Relaxed point defects in Mg2ZnIr5B2 (P4/mbm)

Each is one defect in a periodic cell, named by the atoms that it adds and removes. Nearby atoms may have rearranged, and its site needn't be the most stable one. Unless it was free, the lattice is the bulk crystal's, which may come from another functional.

One Mg vacancy (B16Ir40Mg15Zn8), relaxed in r2SCAN:
79
Lattice="0 9.3902 -5.8389 9.3902 0 -5.8389 0 -9.3902 -5.8389" pbc="T T T"
B 8.212 -3.501 -14.587
Ir 6.715 -4.039 -13.142
Ir 8.7 -2.011 -13.124
Ir 4.691 -0.004 -13.136
Ir 7.366 0.665 -13.138
Ir 5.361 2.67 -13.138
Mg 7.731 -6.355 -11.678
Zn 4.695 -4.688 -11.678
B 8.218 -3.499 -11.678
Mg 6.329 -1.68 -11.678
B 3.497 -1.198 -11.678
Zn 0.007 0 -11.678
Zn 9.389 0.002 -11.678
B 5.883 1.188 -11.678
Mg 3.015 1.634 -11.678
Mg 7.738 3.043 -11.678
Zn 4.697 4.694 -11.678
B 8.212 5.895 -11.678
Ir 7.376 -8.721 -10.217
Ir 5.365 -6.709 -10.217
Ir 6.715 -4.039 -10.214
Ir 4.018 -2.679 -10.206
Ir 8.7 -2.011 -10.231
Ir 2.016 -0.677 -10.206
Ir 4.691 -0.004 -10.219
Ir 7.366 0.665 -10.217
Ir 0.656 2.02 -10.214
Ir 5.361 2.67 -10.217
Ir 2.684 4.004 -10.231
Ir 6.729 5.36 -10.219
Ir 8.737 7.373 -10.211
B 5.883 -8.202 -8.763
Mg 7.745 -6.34 -8.763
B 8.212 -3.501 -8.768
Mg 6.349 -1.668 -8.757
B 5.883 1.188 -8.754
Mg 3.028 1.654 -8.757
Mg 7.745 3.05 -8.754
B 1.194 3.517 -8.768
Zn 4.697 4.699 -8.77
Mg 6.349 7.723 -8.759
B 1.194 -5.873 -8.748
Zn 4.697 -4.691 -8.746
B 3.495 -1.2 -8.74
Zn 0.004 0.001 -8.746
Mg 1.662 -3.033 -8.601
Ir 0.656 -7.37 -7.303
Ir 2.684 -5.386 -7.285
Ir 0.002 -4.693 -7.267
Ir 6.729 -4.03 -7.298
Ir 4.06 -2.667 -7.274
Ir 8.737 -2.017 -7.306
Ir 2.028 -0.635 -7.274
Ir 4.701 0.006 -7.303
Ir 7.376 0.67 -7.299
Ir 0.665 2.034 -7.298
Ir 5.365 2.681 -7.299
Ir 2.678 4.042 -7.306
Ir 0.013 4.708 -7.309
Ir 4.018 6.711 -7.31
Ir 2.016 8.713 -7.31
B 1.196 -5.867 -5.839
Mg 6.374 -1.641 -5.839
B 3.46 -1.235 -5.839
B 5.883 1.188 -5.839
Mg 3.054 1.679 -5.839
B 1.2 3.517 -5.839
Mg 1.66 6.355 -5.839
Ir 0.002 -4.693 -4.411
Ir 4.06 -2.667 -4.404
Ir 2.028 -0.635 -4.404
Ir 4.701 0.006 -4.374
Ir 0.665 2.034 -4.38
Ir 2.678 4.042 -4.372
Ir 0.013 4.708 -4.369
Mg 1.662 -3.033 -3.076
B 3.495 -1.2 -2.938
Zn 0.004 0.001 -2.931
Mg 3.028 1.654 -2.921
